Relaxed crystal structures

Sr2(SO4)F2 (C2), relaxed in r2SCAN:
{"group": "C2", "cell": {"a": 14.903, "b": 4.249, "c": 4.235, "beta": 97.27}, "sites": [["Sr", "4c", 0.1566, 0.341, 0.7159], ["S", "2a", 0, -0.0167, 0], ["O", "4c", 0.0619, 0.1897, 0.2102], ["O", "4c", 0.0568, 0.7949, 0.8121], ["F", "4c", 0.2512, 0.3486, 0.2563]]}

Sr2(SO4)F2 (C2/c), relaxed in r2SCAN:
{"group": "C2/c", "cell": {"a": 14.036, "b": 4.386, "c": 8.523, "beta": 108.21}, "sites": [["Sr", "8f", 0.1567, 0.4825, 0.0775], ["S", "4e", 0, 0.0466, 0.25], ["O", "8f", 0.9978, 0.2459, 0.1079], ["O", "8f", 0.0917, 0.8573, 0.2937], ["F", "8f", 0.246, 0.9751, 0.1226]]}

Sr2PO3F3 (Cc), relaxed in r2SCAN:
{"group": "Cc", "cell": {"a": 13.519, "b": 4.52, "c": 8.849, "beta": 110.51}, "sites": [["Sr", "4a", 0.157, 0.4827, 0.0775], ["Sr", "4a", 0.8364, 0.4703, 0.4248], ["P", "4a", 0.0117, 0.0744, 0.2573], ["O", "4a", 0.9966, 0.255, 0.1073], ["O", "4a", 0.9986, 0.2547, 0.3928], ["O", "4a", 0.1043, 0.8662, 0.3058], ["F", "4a", 0.9083, 0.8605, 0.2036], ["F", "4a", 0.2517, 0.972, 0.1298], ["F", "4a", 0.7588, 0.9605, 0.3802]]}

Sr2(PO4)F (I-42d), relaxed in r2SCAN:
{"group": "I-42d", "cell": {"a": 7.658, "c": 8.023}, "sites": [["Sr", "8d", 0.1778, 0.25, 0.125], ["P", "4b", 0, 0, 0.5], ["O", "16e", 0.1629, 0.9592, 0.6062], ["F", "4a", 0, 0, 0]]}

Sr2PO3F3 (Cc), relaxed in r2SCAN:
{"group": "Cc", "cell": {"a": 14.522, "b": 4.337, "c": 8.327, "beta": 106.85}, "sites": [["Sr", "4a", 0.16, 0.4728, 0.079], ["Sr", "4a", 0.846, 0.4924, 0.4211], ["P", "4a", 0.0023, 0.0144, 0.2302], ["O", "4a", 1.0005, 0.2486, 0.0951], ["O", "4a", 0.0953, 0.8383, 0.2914], ["O", "4a", 0.9099, 0.8384, 0.2044], ["F", "4a", 0.0049, 0.2433, 0.39], ["F", "4a", 0.2468, 0.9708, 0.1201], ["F", "4a", 0.7587, 0.979, 0.3775]]}

Sr2(SO4)F2 (I-42m), relaxed in r2SCAN:
{"group": "I-42m", "cell": {"a": 4.355, "c": 14.427}, "sites": [["Sr", "4e", 0, 0, 0.3389], ["S", "2a", 0, 0, 0], ["O", "8i", 0.1932, 0.1932, 0.0601], ["F", "4d", 0, 0.5, 0.25]]}

Sr2PO3F3 (P-1), relaxed in r2SCAN:
{"group": "P-1", "cell": {"a": 7.202, "b": 4.576, "c": 8.909, "alpha": 91.4, "beta": 109.84, "gamma": 68.23}, "sites": [["Sr", "2i", 0.3251, 0.3442, 0.0866], ["Sr", "2i", 0.6781, 0.6083, 0.4331], ["P", "2i", 0.0335, 0.0645, 0.2519], ["O", "2i", 1.0121, 0.2571, 0.1075], ["O", "2i", 1.0117, 0.2533, 0.3907], ["O", "2i", 0.2179, 0.7466, 0.2978], ["F", "2i", 0.8217, 0.9827, 0.1912], ["F", "2i", 0.513, 0.7242, 0.1261], ["F", "2i", 0.5274, 0.1809, 0.3762]]}

Sr2PO3F3 (P1), relaxed in r2SCAN:
{"group": "P1", "cell": {"a": 7.338, "b": 4.455, "c": 8.575, "alpha": 90.01, "beta": 107.54, "gamma": 71.65}, "sites": [["Sr", "1a", 0.32, 0.317, 0.078], ["Sr", "1a", 0.6791, 0.6029, 0.4297], ["Sr", "1a", 0.6964, 0.6478, 0.9204], ["Sr", "1a", 0.3258, 0.3398, 0.5864], ["P", "1a", 0.0345, 0.0406, 0.2646], ["P", "1a", 1.006, 0.9687, 0.767], ["O", "1a", 1.0074, 0.2378, 0.1111], ["O", "1a", 1.0103, 0.2373, 0.4056], ["O", "1a", 0.2121, 0.7369, 0.3094], ["O", "1a", 0.01, 0.731, 0.894], ["O", "1a", 0.8106, 0.2421, 0.7042], ["O", "1a", 0.1993, 0.0421, 0.7968], ["F", "1a", 0.8361, 0.928, 0.2157], ["F", "1a", 0.9973, 0.7562, 0.6069], ["F", "1a", 0.5147, 0.7044, 0.1294], ["F", "1a", 0.5229, 0.1797, 0.3801], ["F", "1a", 0.5273, 0.2453, 0.8879], ["F", "1a", 0.4911, 0.7696, 0.6274]]}
